Relaxed crystal structures

NaTeO3 (R3), relaxed in r2SCAN:
{"group": "R3", "cell": {"a": 5.562, "c": 14.091}, "sites": [["Na", "3a", 0, 0, 0.268], ["Na", "3a", 0, 0, 0.7607], ["Te", "3a", 0, 0, -0.0084], ["Te", "3a", 0, 0, 0.4981], ["O", "9b", 0.5975, 0.0218, 0.2364], ["O", "9b", 0.398, 0.9848, 0.7278]]}

RbTeO3 (I4mm), relaxed in r2SCAN:
{"group": "I4mm", "cell": {"a": 5.635, "c": 10.679}, "sites": [["Rb", "4b", 0, 0.5, 0.27], ["Te", "2a", 0, 0, 0.007], ["Te", "2a", 0, 0, 0.5298], ["O", "2a", 0, 0, 0.1771], ["O", "2a", 0, 0, 0.7003], ["O", "8c", 0.2665, 0.2665, -0.0154]]}

KTeO3 (I4), relaxed in r2SCAN:
{"group": "I4", "cell": {"a": 5.559, "c": 10.187}, "sites": [["K", "4b", 0, 0.5, 0.279], ["Te", "2a", 0, 0, 0.021], ["Te", "2a", 0, 0, 0.545], ["O", "2a", 0, 0, 0.2003], ["O", "2a", 0, 0, 0.7242], ["O", "8c", 0.3143, 0.2212, 0.0013]]}

BaSbO3 (I4/m), relaxed in r2SCAN:
{"group": "I4/m", "cell": {"a": 5.988, "c": 8.511}, "sites": [["Ba", "4d", 0, 0.5, 0.25], ["Sb", "2a", 0, 0, 0], ["Sb", "2b", 0, 0, 0.5], ["O", "4e", 0, 0, 0.2363], ["O", "8h", 0.2113, 0.2608, 0]]}

CsTeO3 (I4mm), relaxed in r2SCAN:
{"group": "I4mm", "cell": {"a": 5.642, "c": 11.823}, "sites": [["Cs", "4b", 0, 0.5, 0.27], ["Te", "2a", 0, 0, 0.0054], ["Te", "2a", 0, 0, 0.5276], ["O", "2a", 0, 0, 0.1588], ["O", "2a", 0, 0, 0.6815], ["O", "8c", 0.267, 0.267, -0.0147]]}

RbTeO3 (C2/c), relaxed in r2SCAN:
{"group": "C2/c", "cell": {"a": 10.132, "b": 6.151, "c": 12.104, "beta": 126.43}, "sites": [["Rb", "8f", 0.2499, 0.0241, 0.3747], ["Te", "4a", 0, 0, 0], ["Te", "4e", 0, 0.556, 0.25], ["O", "8f", -0.0062, 0.2202, 0.0999], ["O", "8f", 0.0041, -0.2373, 0.1334], ["O", "8f", 0.2409, 0.0173, 0.1186]]}

SrSbO3 (R-3), relaxed in r2SCAN:
{"group": "R-3", "cell": {"a": 5.935, "c": 14.113}, "sites": [["Sr", "6c", 0, 0, 0.2448], ["Sb", "3a", 0, 0, 0], ["Sb", "3b", 0, 0, 0.5], ["O", "18f", 0.0271, 0.436, 0.7482]]}

SrSbO3 (R-3), relaxed in HSEsol:
{"group": "R-3", "cell": {"a": 5.881, "c": 13.979}, "sites": [["Sr", "6c", 0, 0, 0.2437], ["Sb", "3a", 0, 0, 0], ["Sb", "3b", 0, 0, 0.5], ["O", "18f", 0.0283, 0.4355, 0.7485]]}

RbTeO3 (Cc), relaxed in r2SCAN:
{"group": "Cc", "cell": {"a": 12.855, "b": 5.564, "c": 11.159, "beta": 114.58}, "sites": [["Rb", "4a", 0, 0.003, 0], ["Rb", "4a", -0.0046, 0.4631, 0.2616], ["Te", "4a", 0.2423, 0.4702, 0.6315], ["Te", "4a", 0.2598, 0.0221, 0.8939], ["O", "4a", 0.1819, 0.1648, 0.2493], ["O", "4a", 0.1765, 0.2492, 0.9363], ["O", "4a", 0.2199, 0.2097, 0.5078], ["O", "4a", 0.3018, 0.2642, 0.7892], ["O", "4a", 0.387, 0.4283, 0.1705], ["O", "4a", 0.4133, -0.0279, 0.9845]]}
